Relaxed structures: Fm-3m Pt(111) on P21 HfZrO4(10-2) [ferroelectric hafnia (210)]

8 cells of Pt(111) on 1 of HfZrO4(10-2), with [1-21] along [010]; the film is strained by +5.0% and +2.1% in the plane and −4.1% along its normal. The learned potential PET-MAD placed the film on the substrate, for up to three pairs of terminations. DFT then relaxed up to 6 Å on each side of the interface, with the rest of the substrate held and the rest of the film rigid, and the same atoms of each slab alone.

The interface (Hf16O64Pt48Zr16), relaxed in r2SCAN+rVV10:
144
Lattice="5.0603 0 0 0 11.3616 0 0 0 44.8" pbc="T T F"
O 1.368 4.872 6.922
O 1.587 10.679 6.965
Zr 2.374 6.415 7.599
O 1.16 8.015 7.744
Hf 0.441 0.662 7.79
O 1.599 2.275 7.914
O 3.64 8.148 7.913
O 4.154 2.334 7.993
O 4.137 5.685 8.313
Zr 0.257 3.958 8.351
Hf 2.388 9.625 8.473
O 4.069 10.917 8.661
Hf 4.942 7.504 9.335
O 1.582 6.122 9.425
O 1.514 0.152 9.472
Zr 2.731 2.023 9.611
O 1.373 3.62 10.058
O 1.186 8.995 10.16
O 3.886 3.712 10.255
O 3.704 9.056 10.354
O 4.38 1.262 10.674
Zr 4.965 10.682 10.711
Hf 2.571 5.185 11.01
O 4.27 6.402 10.964
O 1.856 1.8 11.706
Hf 0.066 2.923 11.763
O 1.8 6.89 12.05
Zr 2.492 8.789 12.044
O 1.254 10.521 12.37
O 1.252 4.476 12.534
O 3.782 10.608 12.517
O 3.784 4.562 12.68
Zr 5.04 6.275 12.998
O 4.362 8.197 12.968
Hf 2.516 0.738 13.299
O 4.335 1.874 13.296
O 1.805 8.74 14.082
Hf 5.046 9.876 14.078
O 1.832 2.416 14.41
Zr 2.51 4.338 14.379
O 1.254 6.051 14.697
O 3.782 6.138 14.844
O 1.252 0.006 14.861
O 3.784 0.092 15.007
Zr 5.04 1.806 15.326
O 4.362 3.728 15.295
Hf 2.516 7.629 15.626
O 4.335 8.765 15.623
O 1.805 4.27 16.409
Hf 5.046 5.406 16.406
O 1.832 9.308 16.737
Zr 2.51 11.23 16.706
O 1.254 1.581 17.025
O 3.782 1.668 17.171
O 1.252 6.898 17.188
O 3.784 6.984 17.335
O 4.362 10.619 17.622
Zr 5.04 8.697 17.653
Hf 2.516 3.16 17.953
O 4.335 4.296 17.951
Hf 5.046 0.936 18.733
O 1.805 11.162 18.736
Zr 2.51 6.76 19.034
O 1.832 4.838 19.064
O 1.254 8.473 19.352
O 1.252 2.428 19.515
O 3.782 8.56 19.498
O 3.787 2.522 19.693
Zr 5.036 4.239 19.984
O 4.346 6.148 19.972
Hf 2.55 10.09 20.276
O 4.35 11.242 20.321
O 1.773 6.66 21.071
Hf 0.018 7.833 21.051
O 1.808 0.403 21.362
Zr 2.468 2.318 21.355
O 1.207 3.961 21.666
O 3.744 4.084 21.833
O 1.303 9.322 21.795
O 3.845 9.428 21.976
Zr 0.086 11.086 22.404
O 4.072 1.581 22.57
Hf 2.511 5.592 22.678
O 4.225 6.883 22.652
O 1.577 2.131 23.386
Hf 4.977 3.433 23.434
Zr 2.681 9.143 23.639
O 1.702 7.336 23.738
O 1.481 10.732 23.982
O 1.209 4.862 24.053
O 3.984 10.818 24.121
O 3.781 4.99 24.294
Hf 2.772 0.983 24.501
Zr 0.014 6.53 24.592
O 4.18 2.388 25.003
O 4.009 8.259 24.966
Pt 1.612 1.131 26.994
Pt 4.186 2.566 27.002
Pt 1.547 4.011 27.034
Pt 3.996 5.38 27.029
Pt 4.032 8.302 26.984
Pt 1.529 9.7 27.028
Pt 4.103 11.108 27.028
Pt 1.485 6.816 27.061
Pt 4.965 1.136 29.236
Pt 2.452 2.57 29.201
Pt 4.929 3.97 29.222
Pt 4.869 6.821 29.216
Pt 2.399 8.27 29.217
Pt 4.921 9.641 29.23
Pt 2.424 11.087 29.24
Pt 2.358 5.404 29.266
Pt 3.272 1.147 31.383
Pt 0.76 2.562 31.372
Pt 3.282 3.98 31.385
Pt 0.714 5.401 31.401
Pt 3.252 6.828 31.373
Pt 0.738 8.224 31.377
Pt 3.282 9.661 31.395
Pt 0.748 11.071 31.389
Pt 1.609 1.142 33.527
Pt 4.139 2.562 33.527
Pt 1.609 3.982 33.527
Pt 4.139 5.402 33.527
Pt 1.609 6.822 33.527
Pt 4.139 8.243 33.527
Pt 1.609 9.663 33.527
Pt 4.139 11.083 33.527
Pt 4.998 1.144 35.679
Pt 2.468 2.564 35.679
Pt 4.998 3.984 35.679
Pt 2.468 5.404 35.679
Pt 4.998 6.824 35.679
Pt 2.468 8.245 35.679
Pt 4.998 9.665 35.679
Pt 2.468 11.085 35.679
Pt 3.329 1.147 37.868
Pt 0.799 2.567 37.868
Pt 3.329 3.987 37.868
Pt 0.799 5.407 37.868
Pt 3.329 6.827 37.868
Pt 0.799 8.248 37.868
Pt 3.329 9.668 37.868
Pt 0.799 11.088 37.868

The strained slab of Fm-3m Pt(111) alone (Pt48), relaxed in r2SCAN+rVV10:
48
Lattice="5.0603 0 0 0 11.3616 0 0 0 24" pbc="T T F"
Pt 1.496 1.159 6.603
Pt 4.021 2.579 6.603
Pt 1.492 3.999 6.603
Pt 4.024 5.421 6.603
Pt 1.495 6.84 6.603
Pt 4.025 8.261 6.603
Pt 1.493 9.681 6.602
Pt 4.027 11.099 6.602
Pt 4.902 1.157 8.793
Pt 2.37 2.577 8.796
Pt 4.9 3.997 8.794
Pt 2.371 5.418 8.794
Pt 4.902 6.838 8.794
Pt 2.373 8.258 8.794
Pt 4.903 9.678 8.796
Pt 2.373 11.098 8.794
Pt 3.244 1.155 10.937
Pt 0.713 2.576 10.937
Pt 3.243 3.996 10.937
Pt 0.713 5.416 10.937
Pt 3.244 6.836 10.937
Pt 0.714 8.256 10.937
Pt 3.244 9.677 10.937
Pt 0.715 11.098 10.937
Pt 1.572 1.155 13.079
Pt 4.102 2.575 13.079
Pt 1.572 3.995 13.079
Pt 4.102 5.416 13.079
Pt 1.572 6.836 13.079
Pt 4.102 8.256 13.079
Pt 1.572 9.676 13.079
Pt 4.102 11.097 13.079
Pt 4.961 1.157 15.232
Pt 2.431 2.577 15.232
Pt 4.961 3.998 15.232
Pt 2.431 5.418 15.232
Pt 4.961 6.838 15.232
Pt 2.431 8.258 15.232
Pt 4.961 9.678 15.232
Pt 2.431 11.099 15.232
Pt 3.292 1.16 17.42
Pt 0.762 2.58 17.42
Pt 3.292 4 17.42
Pt 0.762 5.421 17.42
Pt 3.292 6.841 17.42
Pt 0.762 8.261 17.42
Pt 3.292 9.681 17.42
Pt 0.762 11.101 17.42
